Relaxed crystal structures

Tb5SbTe5 (C2/m), relaxed in r2SCAN+rVV10:
{"group": "C2/m", "cell": {"a": 13.7, "b": 6.157, "c": 8.66, "beta": 108.36}, "sites": [["Tb", "2a", 0, 0, 0], ["Tb", "4i", 0.3364, 0, 0.1684], ["Tb", "4i", 0.3376, 0, 0.6685], ["Sb", "2b", 0, 0.5, 0], ["Te", "2d", 0, 0.5, 0.5], ["Te", "4i", 0.1643, 0, 0.3377], ["Te", "4i", 0.1652, 0, 0.8278]]}

Sn5SbTe4 (R-3m), relaxed in r2SCAN+rVV10:
{"group": "R-3m", "cell": {"a": 4.43, "c": 54.634}, "sites": [["Sb", "3a", 0, 0, 0], ["Sn", "3b", 0, 0, 0.5], ["Sn", "6c", 0, 0, 0.0987], ["Sn", "6c", 0, 0, 0.3029], ["Te", "6c", 0, 0, 0.2001], ["Te", "6c", 0, 0, 0.3997]]}

Nd4SbTe3 (I4/mmm), relaxed in r2SCAN+rVV10:
{"group": "I4/mmm", "cell": {"a": 6.347, "c": 12.718}, "sites": [["Nd", "4c", 0, 0.5, 0], ["Nd", "4e", 0, 0, 0.2435], ["Sb", "2a", 0, 0, 0], ["Te", "2b", 0, 0, 0.5], ["Te", "4d", 0, 0.5, 0.25]]}
